Relaxed point defects in Pb5Zr3Ti2O15 (Cm)

Each is one defect in a periodic cell, named by the atoms that it adds and removes. Nearby atoms may have rearranged, and its site needn't be the most stable one. Unless it was free, the lattice is the bulk crystal's, which may come from another functional.

Pb in place of one Ti atom (O60Pb21Ti7Zr12, charge -2), relaxed in r2SCAN:
100
Lattice="6.7094 2.8895 6.939 8.6435 -8.6685 0.0103 10.5775 2.8895 -6.9184" pbc="T T T"
O 15.236 -2.938 -6.038
O 9.472 1.431 -5.362
O 17.78 -4.428 -5.347
Ti 13.432 -2.885 -5.061
O 11.598 3.183 -4.535
Pb 20.19 -3.072 -4.178
O 13.887 -1.424 -4.067
Pb 11.321 -0.041 -4.126
O 14.016 -4.411 -4.032
O 13.829 1.414 -4.041
Zr 18.219 -5.799 -3.774
O 16.255 -5.955 -3.337
O 16.245 0.043 -3.328
Pb 7.654 0.014 -2.771
Pb 16.353 -2.919 -2.749
O 9.969 -4.462 -2.524
O 18.636 -4.226 -2.536
O 10.047 -1.385 -2.495
O 10.183 1.355 -2.531
Zr 14.347 -5.753 -2.417
O 18.778 -1.47 -2.372
Zr 14.311 0.006 -2.406
O 12.366 -5.621 -1.915
O 21.011 -3.001 -1.93
O 12.334 -0.128 -1.916
Pb 12.253 -2.817 -1.423
Pb 3.56 0.258 -1.37
Pb 12.332 2.784 -1.383
O 14.915 -1.556 -1.267
Pb 20.872 -0.295 -1.33
O 6.173 1.322 -1.261
O 15.043 -4.31 -1.222
O 6.399 -1.398 -1.228
O 14.599 1.446 -1.073
O 15.016 4.345 -1.137
Ti 10.501 -5.654 -0.962
Ti 19.138 -3.028 -0.955
Ti 10.516 -0.008 -0.952
O 17.046 2.518 -0.676
O 8.655 -5.871 -0.516
O 17.308 -2.899 -0.539
O 8.663 0.07 -0.547
Pb 8.629 -2.844 -0.054
Pb 17.249 0.082 -0.118
Pb 17.308 -5.745 -0.003
O 19.556 -4.546 0.121
O 10.91 -4.144 0.098
O 11.141 1.385 0.149
O 11.243 -6.87 0.235
O 11.029 -1.432 0.163
O 19.873 -1.822 0.251
O 2.179 -0.721 0.266
O 19.464 0.715 0.272
Zr 6.616 -5.796 0.37
Zr 15.284 -2.87 0.376
Zr 6.639 0.047 0.376
Zr 15.301 2.895 0.363
O 13.278 -2.937 0.818
O 4.668 -0.02 0.904
O 13.288 2.999 0.877
Pb 13.153 0.016 1.236
Pb 13.201 -5.76 1.274
Pb 21.827 -2.871 1.263
Pb 4.916 -2.783 1.397
O 7.129 -1.544 1.549
O 7.16 -4.257 1.567
O 16.018 -4.338 1.558
O 15.889 -1.412 1.594
O 16.037 1.417 1.609
O 7.188 1.551 1.573
Ti 11.473 -2.886 1.785
Ti 11.492 2.909 1.802
Ti 2.858 0.009 1.852
O 9.592 -2.844 2.163
O 9.629 2.776 2.2
O 18.314 -0.228 2.46
Pb 18.164 -2.738 2.74
O 11.883 -4.341 2.832
O 11.99 -1.448 2.83
Pb 9.491 0.048 2.78
O 12.055 1.471 2.828
O 12.029 -7.096 2.876
O 20.505 -4.293 2.868
Zr 16.276 -0.012 3.134
Zr 16.301 -5.697 3.157
Zr 7.737 -2.975 3.162
O 14.294 0.005 3.461
O 14.315 -5.573 3.588
Pb 6.073 -0.038 4.062
Pb 14.385 -2.88 4.167
O 8.141 -1.361 4.242
O 8.002 1.377 4.325
Zr 12.458 -5.829 4.529
O 16.909 -4.304 4.522
Zr 12.494 0.012 4.502
O 10.551 0.108 4.764
O 12.879 -4.212 5.684
O 13.093 -1.479 5.72
Pb 8.778 0.005 6.252
Pb 15.326 -5.682 6.874

Pb in place of one Ti atom (O60Pb21Ti7Zr12, charge -1, atomic moments summing to 0.9 μB), relaxed in r2SCAN:
100
Lattice="6.7094 2.8895 6.939 8.6435 -8.6685 0.0103 10.5775 2.8895 -6.9184" pbc="T T T"
O 15.245 -3.013 -6.033
O 9.449 1.434 -5.361
O 17.817 -4.413 -5.336
Ti 13.456 -2.858 -5.069
O 11.59 3.127 -4.627
Pb 20.185 -3.08 -4.165
Pb 11.329 -0.04 -4.124
O 13.951 -4.399 -4.029
O 13.942 -1.445 -4.04
O 13.846 1.44 -4.001
Zr 18.21 -5.801 -3.772
O 16.245 -5.907 -3.347
O 16.256 0.084 -3.324
Pb 7.646 0.008 -2.776
Pb 16.351 -2.904 -2.741
O 10.057 -4.419 -2.511
O 18.699 -4.249 -2.531
O 10.053 -1.372 -2.512
O 10.188 1.353 -2.534
Zr 14.337 -5.749 -2.412
O 18.766 -1.49 -2.405
Zr 14.329 0.006 -2.388
O 12.366 -5.695 -1.877
O 21.028 -2.967 -1.896
O 12.349 -0.131 -1.903
Pb 12.239 -2.837 -1.408
Pb 20.924 -0.289 -1.351
Pb 3.603 0.214 -1.387
Pb 12.325 2.796 -1.378
O 6.186 1.318 -1.274
O 15.001 -4.296 -1.212
O 14.963 -1.532 -1.24
O 6.394 -1.406 -1.231
O 15.047 4.308 -1.18
O 14.638 1.48 -1.098
Ti 10.507 -5.684 -0.965
Ti 19.14 -3.009 -0.955
Ti 10.518 -0.008 -0.961
O 17.099 2.523 -0.651
O 17.308 -2.926 -0.551
O 8.664 0.058 -0.552
O 8.639 -5.794 -0.535
Pb 8.646 -2.832 -0.06
Pb 8.706 -8.568 -0.001
Pb 17.316 -5.727 -0.003
Pb 17.331 0.032 -0.021
O 19.577 -4.505 0.15
O 10.975 -4.212 0.13
O 10.999 -1.461 0.146
O 11.121 -7.003 0.212
O 19.801 -1.719 0.225
O 19.589 0.912 0.238
O 11.135 1.381 0.153
O 2.257 -0.947 0.256
Zr 6.636 -5.803 0.376
Zr 15.274 -2.871 0.383
Zr 6.648 0.05 0.368
Zr 15.294 2.896 0.38
O 13.278 -2.895 0.852
O 4.663 0.021 0.892
O 13.292 2.991 0.88
Pb 13.141 0.024 1.245
Pb 13.147 -5.771 1.267
Pb 21.794 -2.828 1.264
Pb 4.951 -2.825 1.381
O 16.031 -4.346 1.549
O 7.144 -1.537 1.542
O 7.093 -4.24 1.578
O 15.926 -1.434 1.615
O 15.979 1.406 1.612
O 7.219 1.541 1.565
Ti 11.465 -2.889 1.797
Ti 2.875 -0.028 1.846
Ti 11.496 2.922 1.809
O 9.578 -2.886 2.134
O 9.633 2.775 2.216
O 18.299 -0.135 2.336
Pb 9.498 0.09 2.743
Pb 18.132 -2.763 2.751
O 11.912 -1.416 2.845
O 12.047 1.466 2.836
O 11.986 -7.115 2.872
O 11.883 -4.325 2.86
O 20.514 -4.296 2.882
Zr 16.277 -5.703 3.149
Zr 16.264 -0.009 3.142
Zr 7.738 -2.963 3.167
O 14.284 -5.586 3.528
O 14.285 -0.039 3.503
Pb 5.968 -0.049 4.081
Pb 14.371 -2.894 4.174
O 8.204 -1.354 4.245
O 7.965 1.373 4.341
Zr 12.464 -5.835 4.534
O 16.856 -4.265 4.474
Zr 12.466 0.005 4.511
O 10.503 0.233 4.848
O 12.918 -4.231 5.686
O 12.981 -1.497 5.728
Pb 8.701 -0.007 6.113
